Relaxed structures: Fd-3m Ge(110) on Fd-3m La2Zr2O7(110)

4 cells of Ge(110) on 1 of La2Zr2O7(110), with [1-10] along [1-10]; the film is strained by −4.7% and −4.7% in the plane and +3.6% along its normal. The learned potential PET-MAD placed the film on the substrate, for up to three pairs of terminations. DFT then relaxed up to 6 Å on each side of the interface, with the rest of the substrate held and the rest of the film rigid, and the same atoms of each slab alone.

The interface (Ge88H8La20O70Zr20), relaxed in r2SCAN+rVV10:
206
Lattice="7.6252 0 0 0 10.7837 0 0 0 56" pbc="T T F"
O 1.7 8.136 6.52
O 5.925 8.134 6.525
La 3.809 9.623 6.748
Zr 0 9.255 6.845
O 1.493 0.008 7.072
O 6.132 0.007 7.072
O 3.814 0.68 8.393
La 1.927 6.744 8.525
La 5.697 6.744 8.52
O 0 2.134 8.614
O 3.813 5.228 8.603
O 3.81 8.34 8.559
Zr 1.81 1.202 8.689
Zr 5.815 1.199 8.688
O 0 5.549 8.672
O 0.003 8.571 8.679
O 2.254 2.711 10.065
O 5.368 2.712 10.061
O 1.597 10.747 10.211
O 6.027 10.748 10.213
Zr 3.811 4.118 10.371
La 7.624 4.053 10.366
La 3.812 9.314 10.601
Zr 0 9.361 10.592
O 6.028 8.105 10.849
O 2.242 5.39 10.875
O 5.381 5.387 10.88
O 1.597 8.108 10.853
O 3.813 0 12.411
La 1.906 1.348 12.411
La 5.719 1.348 12.411
O 0 2.696 12.411
O 3.813 3.158 12.411
O 0 5.854 12.411
Zr 1.906 6.74 12.411
Zr 5.719 6.74 12.411
O 3.813 7.626 12.411
O 0 10.322 12.411
O 2.233 5.392 13.99
O 5.392 5.392 13.99
O 1.579 8.088 13.99
O 6.046 8.088 13.99
La 0 4.044 14.317
Zr 3.813 4.044 14.317
Zr 0 9.436 14.317
La 3.813 9.436 14.317
O 1.579 0 14.644
O 6.046 0 14.644
O 2.233 2.696 14.644
O 5.392 2.696 14.644
O 3.813 0.462 16.223
Zr 1.906 1.348 16.223
Zr 5.719 1.348 16.223
O 0 2.234 16.223
O 3.813 4.93 16.223
O 0 5.392 16.223
La 1.906 6.74 16.223
La 5.719 6.74 16.223
O 3.813 8.088 16.223
O 0 8.55 16.223
O 1.579 0 17.803
O 6.046 0 17.803
O 2.233 2.696 17.803
O 5.392 2.696 17.803
La 0 4.044 18.13
Zr 3.813 4.044 18.13
Zr 0 9.436 18.13
La 3.813 9.436 18.13
O 2.233 5.392 18.456
O 5.392 5.392 18.456
O 1.579 8.088 18.456
O 6.046 8.088 18.456
O 3.813 0 20.036
La 1.906 1.348 20.036
La 5.719 1.348 20.036
O 0 2.696 20.036
O 3.813 3.158 20.036
O 0 5.854 20.036
Zr 1.906 6.74 20.036
Zr 5.719 6.74 20.036
O 3.813 7.626 20.036
O 0 10.322 20.036
O 2.235 5.397 21.586
O 5.4 5.391 21.582
O 1.581 8.11 21.605
O 6.035 8.094 21.633
La 3.808 9.334 21.901
Zr 7.62 9.384 21.922
Zr 3.823 4.114 22.013
La 7.612 4.063 22.02
O 5.987 10.778 22.193
O 2.239 2.724 22.305
O 5.372 2.713 22.301
O 1.607 10.762 22.272
Zr 1.843 1.338 23.722
Zr 5.776 1.267 23.728
O 0.006 5.542 23.714
O 7.606 2.134 23.773
O 3.822 5.182 23.782
O 0.043 8.485 23.842
La 1.955 6.66 23.893
La 5.683 6.659 23.879
O 3.818 8.286 23.961
O 3.801 0.745 24.082
O 6.119 10.495 24.995
O 1.525 10.643 25.25
Zr 7.618 9.259 25.688
La 3.925 9.717 25.785
O 5.941 8.027 26.146
O 1.736 8.107 26.166
Ge 1.332 1.375 26.61
Ge 5.312 2.12 27.314
Ge 0.04 5.361 27.301
Ge 3.833 5.557 27.375
Ge 6.991 0.381 27.731
Ge 1.85 6.948 27.654
Ge 5.828 6.913 27.686
Ge 3.187 1.109 28.175
Ge 0.137 4.314 29.509
Ge 2.127 2.889 29.639
Ge 5.729 3.049 29.574
Ge 3.866 4.562 29.633
Ge 1.824 8.459 29.638
Ge 5.7 8.479 29.627
Ge 3.729 9.911 29.622
Ge 7.589 9.981 29.713
Ge 0.02 5.632 31.631
Ge 5.697 1.79 31.677
Ge 3.783 5.756 31.73
Ge 5.732 7.126 31.684
Ge 1.862 7.157 31.705
Ge 3.834 0.301 31.753
Ge 7.617 0.389 31.81
Ge 1.951 1.745 31.752
Ge 1.909 3.016 33.788
Ge 5.721 3.016 33.788
Ge 0.002 4.439 33.787
Ge 3.815 4.439 33.787
Ge 1.909 8.408 33.788
Ge 5.721 8.408 33.788
Ge 0.002 9.831 33.787
Ge 3.815 9.831 33.787
Ge 0.002 0.32 35.861
Ge 3.815 0.32 35.861
Ge 1.909 1.743 35.86
Ge 5.721 1.743 35.86
Ge 0.002 5.712 35.861
Ge 3.815 5.712 35.861
Ge 1.909 7.135 35.86
Ge 5.721 7.135 35.86
Ge 1.909 3.016 37.935
Ge 5.721 3.016 37.935
Ge 0.002 4.439 37.934
Ge 3.815 4.439 37.934
Ge 1.909 8.408 37.935
Ge 5.721 8.408 37.935
Ge 0.002 9.831 37.934
Ge 3.815 9.831 37.934
Ge 0.002 0.32 40.008
Ge 3.815 0.32 40.008
Ge 1.909 1.743 40.007
Ge 5.721 1.743 40.007
Ge 0.002 5.712 40.008
Ge 3.815 5.712 40.008
Ge 1.909 7.135 40.007
Ge 5.721 7.135 40.007
Ge 1.909 3.016 42.081
Ge 5.721 3.016 42.081
Ge 0.002 4.439 42.081
Ge 3.815 4.439 42.081
Ge 1.909 8.408 42.081
Ge 5.721 8.408 42.081
Ge 0.002 9.831 42.081
Ge 3.815 9.831 42.081
Ge 0.003 0.322 44.147
Ge 3.815 0.322 44.147
Ge 1.909 1.743 44.149
Ge 5.721 1.743 44.149
Ge 0.003 5.714 44.147
Ge 3.815 5.714 44.147
Ge 1.909 7.135 44.149
Ge 5.721 7.135 44.149
Ge 1.91 3.013 46.215
Ge 5.723 3.013 46.215
Ge 0.004 4.449 46.216
Ge 3.816 4.449 46.216
Ge 1.91 8.405 46.215
Ge 5.723 8.405 46.215
Ge 0.004 9.841 46.216
Ge 3.816 9.841 46.216
Ge 0.002 0.328 48.28
Ge 3.814 0.328 48.28
Ge 1.908 1.746 48.281
Ge 5.721 1.746 48.281
Ge 0.002 5.72 48.28
Ge 3.814 5.72 48.28
Ge 1.908 7.137 48.281
Ge 5.721 7.137 48.281
H 1.909 2.732 49.46
H 5.722 2.732 49.46
H 0.007 4.731 49.456
H 3.819 4.731 49.456
H 1.909 8.124 49.46
H 5.722 8.124 49.46
H 0.007 10.122 49.456
H 3.819 10.122 49.456

The strained slab of Fd-3m Ge(110) alone (Ge88H8), relaxed in r2SCAN+rVV10:
96
Lattice="7.6252 0 0 0 10.7837 0 0 0 35.84" pbc="T T F"
Ge 1.578 2.184 6.79
Ge 5.391 2.185 6.792
Ge 3.477 5.333 6.794
Ge 7.29 5.333 6.793
Ge 3.452 0.936 7.659
Ge 7.266 0.934 7.657
Ge 1.538 6.586 7.657
Ge 5.351 6.586 7.656
Ge 2.13 2.987 9.197
Ge 5.941 2.989 9.197
Ge 0.223 4.527 9.195
Ge 4.035 4.527 9.196
Ge 1.746 8.423 9.256
Ge 5.559 8.423 9.256
Ge 3.652 9.878 9.255
Ge 7.465 9.878 9.255
Ge 3.783 0.34 11.349
Ge 7.595 0.34 11.349
Ge 1.891 1.776 11.324
Ge 5.704 1.776 11.324
Ge 3.797 5.737 11.324
Ge 7.61 5.736 11.324
Ge 1.876 7.173 11.349
Ge 5.689 7.173 11.348
Ge 1.9 3.044 13.409
Ge 5.712 3.044 13.409
Ge 3.806 4.467 13.408
Ge 7.619 4.467 13.408
Ge 1.9 8.436 13.409
Ge 5.712 8.436 13.409
Ge 3.806 9.859 13.408
Ge 7.619 9.859 13.408
Ge 3.806 0.348 15.483
Ge 7.618 0.348 15.483
Ge 1.9 1.772 15.482
Ge 5.712 1.772 15.482
Ge 3.806 5.74 15.483
Ge 7.618 5.74 15.483
Ge 1.9 7.163 15.482
Ge 5.712 7.163 15.482
Ge 1.9 3.044 17.556
Ge 5.712 3.044 17.556
Ge 3.806 4.467 17.555
Ge 7.619 4.467 17.555
Ge 1.9 8.436 17.556
Ge 5.712 8.436 17.556
Ge 3.806 9.859 17.555
Ge 7.619 9.859 17.555
Ge 3.806 0.348 19.63
Ge 7.618 0.348 19.63
Ge 1.9 1.772 19.629
Ge 5.712 1.772 19.629
Ge 3.806 5.74 19.63
Ge 7.618 5.74 19.63
Ge 1.9 7.163 19.629
Ge 5.712 7.163 19.629
Ge 1.9 3.044 21.703
Ge 5.712 3.044 21.703
Ge 3.806 4.467 21.702
Ge 7.619 4.467 21.702
Ge 1.9 8.436 21.703
Ge 5.712 8.436 21.703
Ge 3.806 9.859 21.702
Ge 7.619 9.859 21.702
Ge 3.806 0.35 23.768
Ge 7.619 0.35 23.768
Ge 1.899 1.771 23.77
Ge 5.712 1.771 23.77
Ge 3.806 5.742 23.768
Ge 7.619 5.742 23.768
Ge 1.899 7.163 23.77
Ge 5.712 7.163 23.77
Ge 1.901 3.041 25.837
Ge 5.714 3.041 25.837
Ge 3.807 4.477 25.838
Ge 7.62 4.477 25.838
Ge 1.901 8.433 25.837
Ge 5.714 8.433 25.837
Ge 3.807 9.869 25.838
Ge 7.62 9.869 25.838
Ge 3.805 0.356 27.902
Ge 7.618 0.356 27.902
Ge 1.899 1.774 27.902
Ge 5.712 1.774 27.902
Ge 3.805 5.748 27.902
Ge 7.618 5.748 27.902
Ge 1.899 7.165 27.902
Ge 5.712 7.165 27.902
H 1.9 2.76 29.081
H 5.713 2.76 29.081
H 3.81 4.759 29.077
H 7.623 4.759 29.077
H 1.9 8.152 29.081
H 5.713 8.152 29.081
H 3.81 10.15 29.077
H 7.623 10.15 29.077
